Relaxed structures from a DFT study of interstitial Cu at the Lomer edge dislocation in Si (Fd-3m)

They can include metastable forms and reference structures, such as a clean host or a free molecule. Learned potentials proposed many of the starting structures, and made any amorphous part.

The defect in the dipole's cell (CuSi560, charge +1), relaxed in r2SCAN:
561
Lattice="19.118 -19.3038 -1.9265 19.1181 19.3038 1.9234 0 0 15.3992" pbc="T T T"
Si 19.224 -17.232 -0.001
Si 21.236 -15.854 -0.002
Si 17.43 -15.808 -0.001
Si 15.894 -11.675 -0.001
Si 19.63 -11.734 -0.002
Si 23.47 -11.731 -0.003
Si 12.126 -11.553 -0.001
Si 25.449 -10.369 -0.003
Si 10.193 -10.29 -0.001
Si 14.049 -10.29 -0.001
Si 17.784 -10.315 -0.001
Si 21.553 -10.342 -0.003
Si 8.273 -6.473 -0.001
Si 12.113 -6.471 -0.001
Si 15.823 -6.309 -0.001
Si 19.525 -6.194 -0.002
Si 23.387 -6.169 -0.004
Si 27.331 -6.049 -0.008
Si 31.266 -6.039 -0.002
Si 10.193 -5.237 -0.001
Si 6.491 -5.023 -0.001
Si 13.896 -5.022 -0.001
Si 17.574 -4.814 -0.002
Si 21.388 -4.806 -0.003
Si 25.276 -4.742 -0.006
Si 33.332 -4.742 -0.018
Si 29.29 -4.593 -0.018
Si 9.005 -1.245 -0.001
Si 11.386 -1.245 -0.001
Si 5.42 -0.765 -0.001
Si 14.974 -0.764 -0.002
Si 1.558 -0.71 -0.003
Si 18.845 -0.709 -0.002
Si 22.715 -0.667 -0.003
Si 31.899 -0.578 0.008
Si 35.96 -0.641 -0.023
Si 26.654 -0.543 -0.008
Si 18.892 -18.565 1.931
Si 17.589 -14.469 1.931
Si 21.403 -14.488 1.926
Si 19.541 -13.096 1.927
Si 23.402 -13.131 1.924
Si 15.829 -12.985 1.925
Si 10.194 -9.011 1.924
Si 14.048 -9.007 1.924
Si 17.781 -8.981 1.924
Si 21.548 -8.954 1.923
Si 25.444 -8.936 1.923
Si 29.308 -8.928 1.922
Si 8.261 -7.747 1.925
Si 12.124 -7.745 1.924
Si 15.892 -7.621 1.924
Si 19.625 -7.56 1.923
Si 23.465 -7.569 1.923
Si 27.369 -7.488 1.922
Si 10.191 -3.992 1.924
Si 6.583 -3.723 1.924
Si 13.803 -3.722 1.924
Si 17.382 -3.459 1.923
Si 21.202 -3.438 1.923
Si 25.131 -3.351 1.922
Si 33.39 -3.366 1.922
Si 29.19 -3.169 1.923
Si 8.504 -2.476 1.924
Si 11.881 -2.478 1.924
Si 4.989 -2.096 1.925
Si 15.397 -2.097 1.923
Si 19.19 -2.052 1.923
Si 23.038 -2.02 1.923
Si 31.408 -1.982 1.922
Si 35.658 -1.981 1.922
Si 27.006 -1.891 1.923
Cu 33.529 -0.831 1.919
Si 7.945 1.896 1.924
Si 12.449 1.895 1.924
Si 3.95 2.024 1.925
Si 16.45 2.022 1.923
Si 20.307 2.055 1.923
Si 24.103 2.1 1.923
Si 34.561 2.151 1.922
Si 27.626 2.479 1.922
Si 31.011 2.486 1.923
Si 10.197 3.112 1.924
Si 6.053 3.346 1.924
Si 14.344 3.343 1.924
Si 18.29 3.438 1.923
Si 22.116 3.462 1.923
Si 25.701 3.722 1.923
Si 32.927 3.737 1.923
Si 29.315 3.995 1.922
Si 8.257 7.484 1.924
Si 12.13 7.483 1.924
Si 16.037 7.57 1.924
Si 19.879 7.563 1.923
Si 23.613 7.623 1.923
Si 27.381 7.747 1.923
Si 10.194 8.926 1.923
Si 14.056 8.933 1.923
Si 17.954 8.956 1.923
Si 21.723 8.984 1.923
Si 25.456 9.01 1.923
Si 23.682 12.992 1.923
Si 16.108 13.133 1.924
Si 19.98 13.105 1.923
Si 18.111 14.488 1.911
Si 21.93 14.487 1.922
Si 17.398 -15.839 3.846
Si 23.47 -11.73 3.849
Si 12.126 -11.554 3.85
Si 25.449 -10.369 3.849
Si 10.193 -10.291 3.849
Si 14.049 -10.29 3.85
Si 17.783 -10.316 3.85
Si 21.553 -10.342 3.85
Si 8.273 -6.473 3.849
Si 12.113 -6.471 3.849
Si 15.823 -6.309 3.849
Si 19.525 -6.194 3.849
Si 23.386 -6.169 3.849
Si 31.266 -6.039 3.847
Si 10.192 -5.237 3.849
Si 6.491 -5.023 3.85
Si 13.896 -5.022 3.849
Si 17.574 -4.814 3.848
Si 21.387 -4.806 3.848
Si 9.005 -1.245 3.849
Si 11.386 -1.245 3.849
Si 14.975 -0.764 3.848
Si 18.845 -0.709 3.849
Si 22.715 -0.667 3.849
Si 31.901 -0.577 3.836
Si 7.552 0.547 3.849
Si 12.841 0.546 3.849
Si 3.617 0.671 3.85
Si 16.782 0.669 3.848
Si 20.653 0.712 3.848
Si 24.521 0.768 3.849
Si 34.143 0.795 3.833
Si 28.118 1.242 3.846
Si 30.504 1.258 3.843
Si 10.195 4.572 3.849
Si 6.174 4.743 3.849
Si 14.218 4.74 3.849
Si 18.111 4.808 3.848
Si 21.927 4.817 3.848
Si 25.608 5.024 3.847
Si 33.019 5.033 3.849
Si 29.313 5.24 3.848
Si 8.235 6.037 3.849
Si 12.157 6.035 3.849
Si 16.109 6.168 3.849
Si 19.975 6.196 3.848
Si 23.679 6.311 3.847
Si 27.391 6.472 3.847
Si 31.232 6.477 3.847
Si 17.956 10.346 3.849
Si 21.725 10.319 3.848
Si 25.457 10.293 3.848
Si 14.056 10.367 3.849
Si 16.035 11.731 3.849
Si 19.879 11.739 3.848
Si 23.613 11.681 3.848
Si 12.128 11.817 3.849
Si 18.316 15.83 3.848
Si 22.121 15.841 3.848
Si 20.314 17.256 3.848
Si 19.215 -17.235 3.86
Si 21.229 -15.856 3.852
Si 15.893 -11.675 3.851
Si 19.63 -11.733 3.852
Si 27.33 -6.049 3.853
Si 25.276 -4.742 3.85
Si 33.332 -4.741 3.862
Si 29.289 -4.593 3.863
Si 5.42 -0.765 3.85
Si 1.558 -0.709 3.853
Si 35.96 -0.64 3.867
Si 26.654 -0.542 3.853
Si 18.857 -18.589 5.775
Si 17.578 -14.483 5.775
Si 21.401 -14.489 5.777
Si 19.533 -13.106 5.773
Si 23.401 -13.131 5.774
Si 15.826 -12.99 5.774
Si 10.194 -9.011 5.774
Si 14.048 -9.007 5.774
Si 17.781 -8.981 5.775
Si 21.548 -8.954 5.775
Si 25.443 -8.937 5.775
Si 29.309 -8.928 5.773
Si 8.261 -7.747 5.774
Si 12.124 -7.745 5.774
Si 15.891 -7.621 5.774
Si 19.624 -7.56 5.774
Si 23.466 -7.569 5.775
Si 27.368 -7.49 5.778
Si 10.194 -3.992 5.774
Si 6.585 -3.723 5.775
Si 13.804 -3.721 5.774
Si 17.385 -3.459 5.773
Si 21.21 -3.436 5.773
Si 25.154 -3.343 5.773
Si 33.471 -3.34 5.777
Si 29.298 -3.114 5.774
Si 8.506 -2.477 5.774
Si 11.882 -2.478 5.774
Si 4.991 -2.097 5.775
Si 15.399 -2.097 5.773
Si 19.194 -2.052 5.773
Si 23.049 -2.019 5.773
Si 35.577 -2.017 5.775
Si 27.047 -1.895 5.775
Si 31.566 -1.914 5.779
Si 7.943 1.896 5.775
Si 12.449 1.895 5.774
Si 3.945 2.024 5.776
Si 16.449 2.022 5.773
Si 20.306 2.055 5.773
Si 24.1 2.1 5.774
Si 34.514 2.114 5.792
Si 27.622 2.477 5.771
Si 31.002 2.477 5.777
Si 10.196 3.111 5.774
Si 6.05 3.345 5.774
Si 14.343 3.343 5.774
Si 18.289 3.438 5.774
Si 22.114 3.462 5.774
Si 25.699 3.722 5.772
Si 32.916 3.732 5.772
Si 29.311 3.991 5.771
Si 8.257 7.484 5.774
Si 12.13 7.483 5.774
Si 16.037 7.57 5.774
Si 19.879 7.563 5.773
Si 23.613 7.623 5.772
Si 27.381 7.747 5.773
Si 10.194 8.926 5.774
Si 14.056 8.933 5.774
Si 17.954 8.956 5.774
Si 21.723 8.984 5.773
Si 25.456 9.009 5.773
Si 23.682 12.992 5.773
Si 16.108 13.134 5.772
Si 19.98 13.105 5.774
Si 18.111 14.488 5.785
Si 21.93 14.487 5.775
Si 19.204 -17.245 7.698
Si 21.221 -15.863 7.698
Si 17.392 -15.842 7.698
Si 15.893 -11.678 7.699
Si 19.626 -11.739 7.698
Si 23.47 -11.73 7.698
Si 12.125 -11.555 7.699
Si 25.449 -10.369 7.699
Si 10.193 -10.292 7.699
Si 14.048 -10.292 7.699
Si 17.782 -10.317 7.699
Si 21.55 -10.345 7.698
Si 8.274 -6.473 7.699
Si 12.114 -6.471 7.699
Si 15.824 -6.308 7.699
Si 19.527 -6.193 7.698
Si 23.392 -6.166 7.698
Si 27.345 -6.036 7.697
Si 31.273 -6.033 7.697
Si 10.193 -5.237 7.699
Si 6.491 -5.023 7.699
Si 13.897 -5.022 7.699
Si 17.575 -4.814 7.698
Si 21.391 -4.805 7.698
Si 25.284 -4.739 7.698
Si 33.34 -4.742 7.701
Si 29.309 -4.574 7.7
Si 9.004 -1.244 7.699
Si 11.385 -1.244 7.699
Si 5.415 -0.765 7.7
Si 14.975 -0.764 7.698
Si 1.547 -0.708 7.701
Si 18.845 -0.709 7.698
Si 22.717 -0.667 7.698
Si 35.91 -0.662 7.699
Si 26.658 -0.544 7.699
Si 31.956 -0.545 7.696
Si 7.549 0.546 7.699
Si 12.841 0.546 7.699
Si 3.61 0.67 7.7
Si 16.782 0.669 7.698
Si 20.654 0.712 7.698
Si 24.524 0.767 7.698
Si 34.094 0.76 7.701
Si 28.116 1.244 7.696
Si 30.498 1.242 7.699
Si 10.195 4.573 7.699
Si 6.172 4.743 7.699
Si 14.218 4.74 7.699
Si 18.111 4.808 7.698
Si 21.927 4.818 7.698
Si 25.608 5.023 7.697
Si 33.016 5.027 7.701
Si 29.312 5.237 7.697
Si 8.234 6.037 7.699
Si 12.156 6.035 7.699
Si 16.109 6.168 7.699
Si 19.974 6.196 7.698
Si 23.679 6.31 7.697
Si 27.391 6.471 7.697
Si 31.231 6.474 7.697
Si 17.955 10.348 7.698
Si 21.725 10.319 7.698
Si 25.457 10.293 7.698
Si 14.056 10.369 7.699
Si 16.035 11.733 7.7
Si 19.879 11.74 7.7
Si 23.614 11.68 7.698
Si 12.128 11.819 7.701
Si 22.123 15.843 7.699
Si 18.299 15.871 7.7
Si 20.316 17.252 7.7
Si 18.857 -18.59 9.622
Si 17.578 -14.484 9.622
Si 21.4 -14.49 9.619
Si 19.533 -13.106 9.623
Si 23.4 -13.132 9.621
Si 15.826 -12.99 9.623
Si 10.194 -9.011 9.624
Si 14.049 -9.007 9.623
Si 17.781 -8.981 9.623
Si 21.549 -8.953 9.621
Si 25.447 -8.933 9.622
Si 29.312 -8.925 9.622
Si 8.262 -7.747 9.624
Si 12.125 -7.745 9.623
Si 15.892 -7.621 9.623
Si 19.626 -7.56 9.622
Si 23.468 -7.568 9.621
Si 27.374 -7.483 9.622
Si 10.194 -3.992 9.624
Si 6.585 -3.722 9.624
Si 13.804 -3.721 9.623
Si 17.386 -3.458 9.623
Si 21.211 -3.435 9.622
Si 25.157 -3.341 9.622
Si 33.464 -3.339 9.622
Si 29.306 -3.11 9.622
Si 8.506 -2.477 9.623
Si 11.883 -2.478 9.624
Si 4.99 -2.098 9.624
Si 15.4 -2.097 9.623
Si 19.195 -2.052 9.623
Si 23.051 -2.02 9.622
Si 35.573 -2.02 9.622
Si 27.052 -1.894 9.622
Si 31.563 -1.9 9.621
Si 7.942 1.896 9.624
Si 12.449 1.895 9.624
Si 3.943 2.023 9.624
Si 16.449 2.022 9.623
Si 20.306 2.055 9.623
Si 24.101 2.1 9.623
Si 34.522 2.103 9.621
Si 27.621 2.479 9.621
Si 31 2.476 9.623
Si 10.195 3.111 9.624
Si 6.048 3.344 9.624
Si 14.343 3.343 9.624
Si 18.289 3.438 9.623
Si 22.114 3.462 9.623
Si 25.698 3.722 9.622
Si 32.921 3.721 9.622
Si 29.311 3.991 9.622
Si 8.257 7.484 9.624
Si 12.131 7.483 9.624
Si 16.037 7.57 9.623
Si 19.879 7.564 9.623
Si 23.613 7.623 9.622
Si 27.381 7.746 9.622
Si 10.194 8.927 9.624
Si 14.057 8.934 9.624
Si 17.954 8.957 9.623
Si 21.723 8.984 9.623
Si 25.457 9.009 9.623
Si 23.683 12.993 9.623
Si 16.113 13.136 9.624
Si 19.979 13.109 9.623
Si 18.114 14.498 9.624
Si 21.931 14.487 9.624
Si 19.215 -17.235 11.537
Si 21.228 -15.856 11.544
Si 17.397 -15.84 11.55
Si 15.894 -11.676 11.546
Si 19.63 -11.734 11.544
Si 23.47 -11.731 11.545
Si 12.126 -11.554 11.547
Si 25.449 -10.369 11.545
Si 10.193 -10.291 11.549
Si 14.049 -10.291 11.548
Si 17.783 -10.316 11.547
Si 21.553 -10.342 11.545
Si 8.274 -6.473 11.549
Si 12.114 -6.471 11.548
Si 15.824 -6.309 11.548
Si 19.527 -6.193 11.547
Si 23.392 -6.166 11.546
Si 27.345 -6.036 11.546
Si 31.273 -6.034 11.547
Si 10.193 -5.237 11.549
Si 6.491 -5.023 11.548
Si 13.897 -5.022 11.548
Si 17.576 -4.814 11.547
Si 21.391 -4.806 11.547
Si 25.283 -4.74 11.546
Si 33.339 -4.742 11.543
Si 29.308 -4.575 11.544
Si 9.004 -1.244 11.548
Si 11.385 -1.244 11.549
Si 5.415 -0.765 11.549
Si 14.975 -0.764 11.548
Si 1.547 -0.708 11.548
Si 18.845 -0.709 11.548
Si 22.717 -0.667 11.547
Si 35.91 -0.662 11.545
Si 26.658 -0.544 11.546
Si 31.956 -0.545 11.546
Si 7.549 0.546 11.549
Si 12.841 0.545 11.548
Si 3.61 0.67 11.549
Si 16.782 0.669 11.548
Si 20.654 0.712 11.547
Si 24.524 0.767 11.547
Si 34.094 0.759 11.541
Si 28.116 1.244 11.546
Si 30.498 1.242 11.546
Si 10.195 4.572 11.548
Si 6.172 4.742 11.548
Si 14.218 4.74 11.548
Si 18.111 4.808 11.548
Si 21.926 4.818 11.548
Si 25.607 5.023 11.548
Si 33.016 5.027 11.544
Si 29.312 5.237 11.547
Si 8.234 6.036 11.548
Si 12.156 6.035 11.548
Si 16.109 6.168 11.548
Si 19.974 6.197 11.548
Si 23.679 6.31 11.548
Si 27.391 6.471 11.548
Si 31.231 6.474 11.547
Si 17.957 10.347 11.548
Si 21.725 10.32 11.547
Si 25.458 10.293 11.547
Si 14.058 10.37 11.548
Si 16.038 11.733 11.548
Si 19.879 11.742 11.548
Si 23.614 11.68 11.547
Si 12.131 11.822 11.548
Si 22.122 15.844 11.548
Si 18.296 15.869 11.548
Si 20.313 17.251 11.548
Si 18.892 -18.566 13.466
Si 17.589 -14.469 13.465
Si 21.403 -14.488 13.47
Si 19.541 -13.097 13.469
Si 23.402 -13.131 13.471
Si 15.829 -12.985 13.472
Si 10.194 -9.011 13.473
Si 14.049 -9.007 13.473
Si 17.781 -8.981 13.472
Si 21.548 -8.954 13.471
Si 25.443 -8.937 13.469
Si 29.309 -8.928 13.471
Si 8.262 -7.747 13.474
Si 12.124 -7.745 13.473
Si 15.892 -7.621 13.473
Si 19.625 -7.56 13.472
Si 23.466 -7.569 13.47
Si 27.369 -7.49 13.466
Si 10.194 -3.992 13.473
Si 6.585 -3.723 13.473
Si 13.804 -3.722 13.473
Si 17.385 -3.459 13.472
Si 21.21 -3.436 13.472
Si 25.154 -3.343 13.47
Si 33.471 -3.34 13.466
Si 29.299 -3.115 13.469
Si 8.506 -2.477 13.473
Si 11.883 -2.478 13.473
Si 4.991 -2.098 13.474
Si 15.399 -2.097 13.473
Si 19.194 -2.052 13.472
Si 23.05 -2.02 13.472
Si 35.576 -2.018 13.469
Si 27.048 -1.895 13.469
Si 31.566 -1.915 13.463
Si 7.943 1.896 13.473
Si 12.449 1.895 13.473
Si 3.944 2.024 13.473
Si 16.449 2.022 13.473
Si 20.306 2.055 13.472
Si 24.101 2.1 13.471
Si 34.513 2.112 13.45
Si 27.622 2.478 13.472
Si 31.001 2.477 13.468
Si 10.196 3.111 13.473
Si 6.049 3.345 13.473
Si 14.343 3.343 13.473
Si 18.289 3.438 13.473
Si 22.114 3.462 13.472
Si 25.699 3.722 13.473
Si 32.915 3.731 13.472
Si 29.311 3.991 13.473
Si 8.258 7.484 13.473
Si 12.131 7.483 13.473
Si 16.037 7.57 13.473
Si 19.879 7.563 13.473
Si 23.613 7.623 13.472
Si 27.381 7.747 13.472
Si 10.195 8.927 13.472
Si 14.057 8.934 13.472
Si 17.955 8.957 13.473
Si 21.723 8.984 13.472
Si 25.456 9.009 13.473
Si 23.683 12.993 13.472
Si 16.113 13.136 13.472
Si 19.979 13.109 13.473
Si 18.114 14.497 13.471
Si 21.931 14.487 13.472
Si 7.552 0.547 15.398
Si 12.841 0.545 15.398
Si 3.618 0.671 15.399
Si 16.782 0.669 15.397
Si 20.653 0.712 15.397
Si 24.522 0.768 15.396
Si 34.143 0.795 15.411
Si 28.117 1.243 15.397
Si 30.504 1.258 15.402
Si 10.196 4.573 15.398
Si 6.174 4.743 15.398
Si 14.218 4.74 15.398
Si 18.111 4.808 15.398
Si 21.927 4.817 15.398
Si 25.608 5.024 15.397
Si 33.019 5.033 15.395
Si 29.313 5.24 15.396
Si 8.235 6.037 15.398
Si 12.157 6.036 15.398
Si 16.109 6.168 15.398
Si 19.975 6.196 15.398
Si 23.68 6.311 15.397
Si 27.391 6.472 15.398
Si 31.232 6.477 15.397
Si 17.955 10.347 15.399
Si 21.725 10.319 15.397
Si 25.457 10.293 15.397
Si 14.056 10.369 15.398
Si 16.035 11.733 15.396
Si 19.879 11.74 15.396
Si 23.613 11.681 15.397
Si 12.128 11.819 15.395
Si 22.123 15.843 15.397
Si 18.299 15.87 15.395
Si 20.316 17.252 15.396
